Relaxed structures from a DFT study of one Ir atom on free-standing graphene with a divacancy whose 4 rim atoms are replaced by O

They can include metastable forms and reference structures, such as a clean host or a free molecule. Learned potentials proposed many of the starting structures, and made any amorphous part.

A slab (C66IrO4, net moment 3 μB), relaxed in r2SCAN+rVV10:
71
Lattice="14.7285 0 0 -7.3642 12.7552 0 0 0 14" pbc="T T F"
O 7.944 10.921 5.943
O 5.524 12.308 5.862
C 6.753 0.338 5.967
C 9.23 0.32 6.019
O 1.863 0.395 5.958
C 4.281 0.354 5.957
C 9.25 1.747 6.027
O -0.561 1.809 5.962
C 1.851 1.773 5.962
C 4.307 1.777 5.965
C 6.771 1.753 5.979
C 0.638 2.478 5.966
C 3.074 2.482 5.965
C 5.535 2.466 5.975
C 8.009 2.455 5.999
C 12.975 2.492 6.026
C -1.803 3.883 5.99
C 0.641 3.893 5.966
C 3.081 3.893 5.97
C 5.54 3.886 5.982
C 8.003 3.874 5.999
C 10.466 3.868 6.024
C -0.584 4.612 5.965
C 1.86 4.602 5.967
C 4.315 4.593 5.978
C 6.768 4.586 5.99
C 9.228 4.582 6.003
C 11.681 4.589 6.003
C -3.058 6.009 5.982
C -0.602 6.017 5.959
C 1.849 6.02 5.965
C 4.308 6.007 5.982
C 6.76 5.999 5.988
C 9.219 6.002 5.99
C -1.84 6.731 5.963
C 0.624 6.728 5.957
C 3.077 6.721 5.975
C 5.534 6.707 5.986
C 7.986 6.713 5.985
C 10.437 6.723 5.981
C -4.301 8.145 5.968
C -1.852 8.149 5.955
C 0.613 8.141 5.953
C 3.07 8.132 5.979
C 5.524 8.125 5.987
C 7.971 8.121 5.976
C 1.84 8.839 5.96
C 4.304 8.833 5.993
C 6.744 8.834 5.978
C -3.089 8.869 5.958
C -0.622 8.853 5.95
C 9.188 8.853 5.966
C 4.313 10.241 5.994
C 6.749 10.243 5.965
C -5.579 10.253 5.954
C -3.117 10.292 5.953
C -0.63 10.264 5.954
C 1.839 10.254 5.963
C 5.534 10.949 5.966
C -4.379 11.021 5.952
C -1.871 10.979 5.953
C 0.609 10.966 5.963
C 3.071 10.951 5.993
C -4.315 12.444 5.954
C -1.85 12.391 5.956
C 0.624 12.382 5.975
C 10.484 2.449 6.061
C 3.077 12.348 6.07
C 11.768 1.727 6.158
C 11.724 0.26 6.269
Ir 11.77 0.969 8.138

A slab (C66IrO4, net moment 2 μB), relaxed in r2SCAN+rVV10:
71
Lattice="14.7285 0 0 -7.3642 12.7552 0 0 0 14" pbc="T T F"
O 5.657 11.37 5.83
Ir 13.468 0.006 7.118
C 5.611 10.817 7.072
C 6.803 10.114 7.507
C 4.32 10.249 7.532
O 7.973 10.828 7.462
C 11.701 0.475 7.627
C 3.129 11.007 7.621
C -5.558 10.236 7.743
C 3.137 12.457 7.665
O 1.835 0.397 7.849
C 9.244 0.384 7.837
C 6.763 8.794 7.827
C 4.301 8.856 7.763
C 1.878 10.311 7.774
C -4.374 11.031 7.809
C 0.633 11.014 7.828
C 0.635 12.432 7.848
C -4.325 12.451 7.837
C 4.263 0.372 7.889
C 6.752 0.373 7.901
C 1.803 1.778 7.949
C 5.509 8.119 7.864
C 0.622 8.187 7.943
C 3.069 8.161 7.883
C 9.198 8.85 7.926
C -0.609 8.894 7.939
C 1.854 8.889 7.856
C -3.106 10.315 7.886
C -0.608 10.307 7.882
C -1.861 11.01 7.879
C -1.855 12.42 7.88
O -0.674 1.831 7.994
C 4.269 1.795 7.953
C 6.739 1.787 7.975
C 9.211 1.798 7.977
C 11.659 1.851 7.952
C 0.598 2.486 8.006
C 3.035 2.494 7.98
C 5.498 2.49 8.001
C 7.97 2.494 8.032
C 3.043 3.907 8.025
C 1.823 4.62 8.042
C 4.277 4.609 8.042
C 1.829 6.044 8.023
C 4.278 6.022 8.018
C 3.061 6.744 7.983
C 5.507 6.726 8.002
C 0.617 6.77 8.02
C 7.986 8.11 7.978
C -4.293 8.169 8.03
C -1.843 8.189 8.007
C -3.082 8.898 7.972
C 10.422 2.531 8.06
C 12.848 2.587 8.062
C 0.597 3.91 8.06
C 5.501 3.903 8.054
C 7.967 3.909 8.113
C -1.845 3.954 8.146
C 6.733 4.611 8.099
C -0.608 4.653 8.116
C 6.736 6.016 8.083
C -3.071 6.061 8.149
C -0.61 6.061 8.087
C 7.973 6.722 8.094
C -1.844 6.775 8.09
C 10.427 6.759 8.129
C 10.424 3.935 8.158
C 9.191 4.627 8.161
C 11.644 4.651 8.17
C 9.204 6.034 8.15

A slab (C66IrO4, net moment 2 μB), relaxed in r2SCAN+rVV10:
71
Lattice="14.7285 0 0 -7.3642 12.7552 0 0 0 14" pbc="T T F"
O 5.831 12 5.669
C 5.627 10.888 6.374
C 6.782 10.191 6.74
C 4.34 10.281 6.651
O 7.973 10.887 6.748
C 3.106 11.007 6.736
C 1.867 10.295 6.835
C 3.103 12.44 6.834
C 6.734 0.361 6.899
C 9.196 0.379 6.873
C 6.715 1.778 6.921
C 9.123 1.796 6.933
C 5.502 2.495 6.946
C 7.915 2.5 6.947
C 3.066 8.161 6.934
C 1.842 8.867 6.908
C 4.301 8.871 6.859
C -5.565 10.254 6.944
C 0.616 10.993 6.885
C -1.852 12.399 6.935
C 0.61 12.412 6.872
C 4.288 0.364 6.99
C 11.6 0.51 6.975
Ir 13.569 0.667 6.998
C 4.302 1.787 6.977
C 11.459 1.888 6.975
C 12.724 2.453 6.993
C 10.284 2.566 6.977
C 5.5 3.913 6.979
C 7.937 3.921 6.997
C 10.37 3.956 7.036
C 4.281 4.62 7.012
C 6.718 4.625 7.005
C 9.156 4.65 7.04
C 4.28 6.032 7.009
C 6.725 6.035 7.037
C 3.054 6.74 7.007
C 5.503 6.737 7.008
C 0.614 8.148 7.002
C 5.509 8.146 6.95
C 7.968 8.135 7.043
C 6.747 8.824 6.963
C -3.082 8.874 7.041
C -0.618 8.86 7.001
C 9.193 8.859 7.027
C -3.104 10.295 7.006
C -0.617 10.278 6.95
C -4.366 11.024 7.008
C -1.862 10.987 6.966
C 3.095 2.499 7.06
C -1.858 3.846 7.146
C 3.064 3.911 7.07
C 11.634 4.601 7.104
C -3.08 6.02 7.119
C 1.829 6.019 7.078
C 9.181 6.05 7.08
C -1.848 6.724 7.112
C 0.605 6.725 7.097
C 7.955 6.742 7.068
C 10.419 6.741 7.101
C -1.846 8.15 7.052
C -4.3 8.159 7.073
C -4.299 12.447 7.074
C 1.831 4.594 7.155
C -0.619 5.99 7.164
O 1.921 0.406 7.275
C 1.928 1.786 7.28
C -0.616 4.561 7.26
C 0.63 3.856 7.355
C 0.744 2.439 7.636
O -0.126 1.709 8.331

A slab (C66IrO4, net moment 3 μB), relaxed in r2SCAN+rVV10:
71
Lattice="14.7285 0 0 -7.3642 12.7552 0 0 0 14" pbc="T T F"
O 5.828 12.177 5.571
C 5.661 10.963 6.087
O 8.014 10.874 6.223
O 1.933 0.362 6.349
C 6.815 10.202 6.276
C 4.376 10.322 6.347
C 1.869 1.75 6.427
C 5.53 8.143 6.44
C 6.773 8.819 6.424
C 4.327 8.886 6.423
C -5.533 10.238 6.367
C -4.331 11.002 6.407
C -4.279 12.428 6.402
C 4.313 0.351 6.476
C 4.305 1.77 6.488
C 0.599 2.312 6.506
C 3.078 2.464 6.461
C 3.051 3.878 6.499
C 4.279 4.599 6.514
C 4.287 6.014 6.507
C 3.061 6.723 6.515
C 5.516 6.726 6.5
C 7.99 8.121 6.491
C 3.087 8.159 6.491
C 9.218 8.841 6.474
C 1.871 8.875 6.517
C -3.073 10.283 6.493
C -1.831 10.979 6.539
C -1.824 12.393 6.543
C 6.761 0.353 6.638
C 5.515 2.48 6.563
C 0.589 3.766 6.633
C 5.506 3.898 6.56
C 1.807 4.546 6.555
C 6.729 4.609 6.622
C 1.831 5.99 6.561
C 6.736 6.022 6.567
C 0.617 6.715 6.592
C 7.974 6.725 6.58
C -1.822 8.149 6.605
C 0.638 8.146 6.559
C -4.28 8.15 6.565
C -3.056 8.866 6.552
C -0.593 8.856 6.575
C -0.588 10.277 6.576
C 1.905 10.313 6.562
C 0.65 10.997 6.623
C 3.149 11.048 6.56
Ir 13.669 0.935 6.741
C 6.734 1.771 6.654
C -0.61 5.987 6.698
C 9.199 6.038 6.69
C -1.832 6.722 6.699
C 10.433 6.74 6.678
C 0.638 12.411 6.706
C 7.939 2.492 6.785
C 7.947 3.909 6.753
C -0.629 4.548 6.821
C 9.175 4.632 6.826
C -3.071 6.032 6.774
C 9.223 0.374 6.875
C 3.14 12.464 6.878
C 9.148 1.792 6.959
C 10.376 3.949 7.037
C 11.639 4.632 6.985
C -1.868 3.93 7.102
C 11.651 0.506 7.227
C 10.311 2.547 7.188
C 11.468 1.857 7.462
C 12.749 2.555 7.589
O -1.097 2.028 8.429

A slab (C66IrO4, net moment 2 μB), relaxed in r2SCAN+rVV10:
71
Lattice="14.7285 0 0 -7.3642 12.7552 0 0 0 14" pbc="T T F"
C 9.165 0.336 5.131
C 1.799 10.257 5.137
C 3.021 10.94 5.115
C 3.012 12.345 5.103
C 0.568 12.392 5.148
C 11.576 0.273 5.157
C 6.705 0.353 5.194
C 6.729 1.769 5.207
C 9.192 1.751 5.195
C 5.505 2.488 5.232
C 7.964 2.469 5.218
C 5.522 3.906 5.223
C 4.3 4.618 5.224
C 6.752 4.603 5.243
C 4.291 6.03 5.205
C 3.058 6.742 5.199
C 5.517 6.727 5.218
C 5.502 8.146 5.211
C 0.583 8.155 5.232
C 3.044 8.151 5.169
C 1.808 8.848 5.17
C 4.276 8.849 5.172
C -0.67 10.28 5.223
C 4.274 10.258 5.155
C 6.716 10.273 5.248
C 0.562 10.978 5.158
C 5.495 10.972 5.194
C -1.893 12.408 5.247
O 5.448 12.356 5.168
C 4.247 0.378 5.305
C 11.638 1.652 5.312
C 4.277 1.799 5.279
C 10.437 2.429 5.296
C 3.055 2.512 5.315
C 3.071 3.922 5.278
C 7.983 3.885 5.268
C 1.856 4.635 5.335
C 1.836 6.048 5.264
C 6.743 6.018 5.256
C 7.97 6.726 5.309
C 0.603 6.75 5.291
C 7.947 8.138 5.304
C -1.88 8.165 5.34
C -0.657 8.865 5.263
C 6.718 8.855 5.252
C 9.165 8.865 5.342
C -5.608 10.27 5.342
C -3.152 10.309 5.326
O 7.917 10.942 5.302
C -1.91 10.995 5.267
C 10.455 3.85 5.425
C 9.224 4.579 5.355
C -0.618 6.048 5.402
C 9.206 6.006 5.368
C -1.86 6.741 5.41
C 10.426 6.72 5.401
C -4.323 8.151 5.372
C -3.118 8.884 5.35
C -4.414 11.044 5.36
C -4.354 12.474 5.389
O 1.851 0.434 5.513
C 1.829 1.825 5.462
C 0.659 3.929 5.497
C -0.584 4.649 5.544
C -3.064 5.999 5.459
C 0.627 2.519 5.611
C 11.698 4.558 5.551
C -1.766 3.909 5.696
Ir 13.41 2.01 6.078
C -0.627 2.074 7.786
O -0.342 2.194 8.897

A slab (C66IrO4, net moment 3 μB), relaxed in r2SCAN+rVV10:
71
Lattice="14.7285 0 0 -7.3642 12.7552 0 0 0 14" pbc="T T F"
C 6.747 0.354 5.343
C 6.76 1.775 5.321
C 5.541 2.494 5.325
C 7.978 2.486 5.335
C 5.532 3.914 5.33
C 6.754 4.62 5.344
C 4.305 0.371 5.417
C 9.195 0.353 5.368
C 4.33 1.792 5.369
C 9.201 1.766 5.371
C 3.117 2.502 5.431
C 3.083 3.917 5.433
C 7.98 3.903 5.36
C 4.304 4.623 5.367
C 9.208 4.61 5.432
C 4.296 6.037 5.385
C 6.746 6.037 5.378
C 3.062 6.735 5.422
C 5.522 6.744 5.385
C 7.97 6.75 5.423
C 3.057 8.152 5.417
C 5.513 8.164 5.414
C 1.826 8.848 5.43
C 4.288 8.864 5.416
C 6.731 8.88 5.446
C -0.634 10.272 5.431
C 1.83 10.267 5.401
C 4.294 10.28 5.433
C -1.869 10.989 5.435
C 0.595 10.979 5.392
C 3.053 10.967 5.402
C -1.842 12.401 5.387
C 0.606 12.396 5.357
C 3.058 12.388 5.403
C 11.622 0.326 5.501
C 10.424 2.462 5.473
C 10.432 3.887 5.507
C 1.847 4.602 5.537
C 1.838 6.022 5.49
C 9.202 6.031 5.452
C 0.605 6.721 5.533
C 10.425 6.741 5.502
C 0.599 8.139 5.478
C -4.311 8.167 5.502
C -1.855 8.15 5.518
C 7.955 8.161 5.454
C -3.092 8.878 5.503
C -0.63 8.853 5.481
C 9.181 8.884 5.492
C -5.58 10.285 5.514
C -3.114 10.301 5.481
C 6.735 10.3 5.482
C -4.37 11.036 5.51
C 5.517 11.001 5.479
O 7.946 10.965 5.517
O 5.477 12.395 5.532
C -4.284 12.461 5.517
O 1.939 0.425 5.645
C 11.645 1.734 5.619
C 1.935 1.799 5.636
C 11.66 4.595 5.598
C -3.075 6.019 5.556
C -0.617 5.997 5.616
C -1.847 6.726 5.572
C 0.647 3.869 5.735
C -0.604 4.574 5.745
C -1.851 3.869 5.775
C 0.731 2.446 5.919
C 12.827 2.457 5.951
Ir -0.579 1.492 6.959
O -0.451 1.525 8.679

A slab (C66IrO4, net moment 3 μB), relaxed in r2SCAN+rVV10:
71
Lattice="14.7285 0 0 -7.3642 12.7552 0 0 0 14" pbc="T T F"
O 5.534 12.353 5.818
C 6.761 6.026 5.949
C 5.535 6.734 5.949
C 7.987 6.737 5.948
C 7.969 8.149 5.945
C 5.526 8.151 5.947
C 6.748 8.86 5.944
C 6.748 10.278 5.939
O 7.954 10.947 5.921
C 5.545 10.989 5.937
O 1.865 0.42 6.021
C 4.279 0.381 5.998
C 6.751 0.368 6.011
C 1.847 1.798 6.017
C 4.303 1.805 5.993
C 6.769 1.782 5.995
C 9.246 1.769 6.031
C 0.632 2.501 6.038
C 3.072 2.507 5.995
C 5.532 2.494 5.984
C 8.008 2.482 5.99
C 10.506 2.465 6.038
C -1.806 3.912 6.004
C 0.639 3.915 6.008
C 3.08 3.919 5.983
C 5.538 3.912 5.968
C 8.002 3.902 5.969
C 10.472 3.884 5.994
C -0.586 4.634 5.999
C 1.858 4.625 5.986
C 4.313 4.619 5.968
C 6.769 4.611 5.959
C 9.231 4.605 5.97
C 11.686 4.611 5.988
C -3.056 6.038 5.975
C -0.601 6.043 5.985
C 1.85 6.044 5.975
C 4.307 6.033 5.959
C 9.222 6.024 5.958
C 3.079 6.744 5.967
C 10.442 6.749 5.965
C -1.837 6.756 5.978
C 0.624 6.753 5.979
C -4.297 8.172 5.965
C -1.846 8.178 5.981
C 0.615 8.166 5.982
C 3.074 8.159 5.973
C -3.085 8.895 5.977
C -0.617 8.878 5.992
C 1.844 8.865 5.985
C 4.306 8.86 5.964
C 9.192 8.881 5.953
C -5.578 10.278 5.952
C -3.112 10.32 5.985
C -0.621 10.296 6.014
C 1.848 10.28 6.027
C 4.314 10.275 5.982
C -4.375 11.047 5.978
C -1.868 11.007 6.004
C 0.609 10.994 6.043
C -1.853 12.418 6.002
C 0.62 12.415 6.049
C -4.317 12.471 5.998
C 9.211 0.365 6.096
O -0.566 1.833 6.097
C 11.772 1.759 6.097
C 12.957 2.507 6.053
C 3.078 10.962 6.058
C 11.754 0.296 6.293
C 3.089 12.388 6.26
Ir 3.837 12.728 8.182

A slab (C66IrO4, net moment 2 μB), relaxed in r2SCAN+rVV10:
71
Lattice="14.7285 0 0 -7.3642 12.7552 0 0 0 14" pbc="T T F"
C 4.306 0.38 6.023
C 6.746 0.355 6.024
C 4.37 1.803 5.954
C 6.778 1.776 5.993
C 3.18 2.537 5.997
C 5.572 2.502 5.952
C 3.122 3.946 6.036
C 5.561 3.926 5.975
C 4.338 4.643 6.002
C 6.779 4.627 6.037
C -1.845 12.404 6.044
C 9.181 0.343 6.142
O 1.925 0.467 6.109
C 9.2 1.758 6.139
C 2.006 1.868 6.138
C 7.991 2.485 6.055
C 8 3.904 6.083
C 1.856 6.032 6.146
C 6.765 6.043 6.095
C 4.319 6.051 6.058
C 3.077 6.742 6.1
C 5.542 6.751 6.095
C 3.06 8.152 6.136
C -0.64 10.27 6.129
C -1.872 10.99 6.11
C 0.587 10.974 6.12
C 0.596 12.388 6.083
C -4.286 12.467 6.104
C 1.878 4.618 6.16
C 9.231 4.604 6.188
C 9.218 6.032 6.202
C 0.614 6.72 6.202
C 10.438 6.74 6.244
C 7.987 6.752 6.167
C 0.601 8.135 6.171
C -4.304 8.167 6.233
C -1.853 8.153 6.219
C 5.522 8.167 6.163
C 7.966 8.164 6.213
C 1.825 8.842 6.153
C -3.088 8.882 6.211
C -0.632 8.852 6.177
C 4.289 8.859 6.176
C 6.737 8.88 6.217
C 9.188 8.888 6.239
C -5.575 10.29 6.247
C -3.115 10.305 6.162
C 1.82 10.258 6.163
C -4.373 11.048 6.175
C 3.036 10.956 6.23
C 3.022 12.368 6.248
C 10.417 2.451 6.274
C 0.682 3.885 6.342
C 10.443 3.879 6.288
C -3.059 6.013 6.289
C -0.608 5.997 6.287
C -1.838 6.722 6.275
C 4.28 10.264 6.263
C 6.729 10.296 6.299
O 7.939 10.97 6.314
C 11.568 0.318 6.402
C 11.605 1.705 6.446
C 0.806 2.482 6.4
C -0.593 4.569 6.402
C 11.687 4.582 6.357
C 5.497 10.97 6.364
C -1.82 3.875 6.491
O 5.407 12.347 6.568
Ir -0.403 1.092 6.669
C 12.825 2.421 6.833
O 13.312 2.034 8.048

A slab (C66IrO4, net moment 1 μB), relaxed in r2SCAN+rVV10:
71
Lattice="14.7285 0 0 -7.3642 12.7552 0 0 0 14" pbc="T T F"
O 1.906 0.391 5.929
C 1.891 1.769 5.945
C 4.344 1.775 5.949
C 3.115 2.478 5.948
C 8.007 8.121 5.949
C 6.785 8.833 5.949
C -5.536 10.249 5.947
C 6.786 10.248 5.947
O 7.987 10.924 5.932
C -4.272 12.439 5.947
C 4.32 0.349 5.952
C 6.794 0.336 5.959
C 9.266 0.332 5.96
C 11.723 0.286 5.969
C 9.284 1.743 5.956
C 11.79 1.706 5.962
O -0.526 1.788 5.991
C 6.809 1.754 5.955
C 10.529 2.434 5.956
C 0.683 2.471 5.962
C 5.572 2.465 5.953
C 8.042 2.456 5.955
C 12.986 2.474 5.967
C -1.771 3.866 5.963
C 0.676 3.884 5.964
C 3.119 3.89 5.956
C 5.577 3.883 5.954
C 8.037 3.873 5.953
C 10.505 3.858 5.955
C -0.547 4.598 5.969
C 1.897 4.595 5.96
C 4.351 4.591 5.956
C 6.806 4.584 5.953
C 9.266 4.578 5.953
C 11.718 4.579 5.957
C -3.019 6.003 5.959
C -0.564 6.007 5.969
C 1.887 6.013 5.964
C 4.344 6.005 5.959
C 6.798 5.999 5.953
C 9.258 5.996 5.953
C -1.799 6.724 5.965
C 0.662 6.721 5.968
C 3.116 6.714 5.963
C 5.572 6.706 5.956
C 8.024 6.711 5.952
C 10.479 6.718 5.956
C -4.259 8.142 5.957
C -1.807 8.143 5.965
C 0.653 8.136 5.969
C 3.109 8.129 5.965
C 5.563 8.124 5.956
C -0.578 8.847 5.968
C 1.883 8.836 5.97
C 4.342 8.829 5.962
C -3.047 8.863 5.96
C 9.23 8.854 5.951
C 4.347 10.242 5.967
C -3.073 10.287 5.958
C -0.583 10.264 5.966
C 1.888 10.255 5.971
C 3.117 10.944 5.972
C 5.574 10.943 5.964
C -4.335 11.016 5.951
C -1.827 10.977 5.961
C 0.65 10.965 5.968
O 5.561 12.332 5.992
C -1.808 12.387 5.959
C 0.664 12.383 5.963
C 3.139 12.37 5.966
Ir 14.259 0.281 8.071

A slab (C66IrO4, net moment 2 μB), relaxed in r2SCAN+rVV10:
71
Lattice="14.7285 0 0 -7.3642 12.7552 0 0 0 14" pbc="T T F"
O 1.947 0.484 6.823
O -0.482 1.886 6.826
C 1.931 1.871 6.936
C 0.727 2.566 6.935
Ir -7.324 12.742 6.89
C 11.693 0.286 7.031
C 4.327 0.369 7.011
C 11.804 1.698 7.009
C 4.364 1.791 7.021
C 10.536 2.43 7.047
C 3.152 2.528 7.012
C 12.972 2.5 6.965
C -1.772 3.891 7.001
C 0.685 3.952 7.008
C -0.559 4.633 7.014
C 11.718 4.589 7.044
C -5.527 10.228 7.026
O 7.925 10.846 6.991
C -4.359 11.03 7.011
O 5.502 12.245 6.993
C -4.249 12.442 6.97
C 6.792 0.345 7.076
C 9.257 0.327 7.082
C 9.291 1.739 7.071
C 6.819 1.757 7.077
C 5.587 2.472 7.069
C 8.052 2.455 7.083
C 3.132 3.924 7.079
C 5.586 3.888 7.109
C 8.048 3.866 7.095
C 10.511 3.854 7.055
C 1.904 4.633 7.078
C 4.362 4.605 7.126
C 6.814 4.579 7.121
C 9.272 4.568 7.083
C -3.025 6.012 7.063
C -0.58 6.032 7.064
C 1.88 6.038 7.126
C 6.798 5.987 7.142
C 9.26 5.986 7.091
C -1.815 6.742 7.069
C 0.647 6.74 7.11
C 8.025 6.695 7.117
C 10.47 6.715 7.076
C -4.273 8.139 7.071
C 0.631 8.148 7.128
C 8.003 8.095 7.105
C -1.827 8.159 7.082
C 6.76 8.776 7.131
C 9.216 8.838 7.066
C -3.067 8.874 7.068
C -0.603 8.861 7.103
C 4.293 10.201 7.139
C 6.719 10.164 7.088
C -3.091 10.298 7.051
C -0.607 10.272 7.096
C 1.858 10.256 7.132
C 3.081 10.937 7.119
C 5.515 10.859 7.091
C -1.846 10.988 7.067
C 0.626 10.971 7.108
C -1.812 12.401 7.057
C 0.653 12.383 7.092
C 3.118 12.359 7.078
C 4.341 6.006 7.165
C 3.103 6.72 7.167
C 5.565 6.688 7.17
C 3.082 8.122 7.177
C 5.541 8.095 7.172
C 1.858 8.839 7.153
C 4.312 8.804 7.176
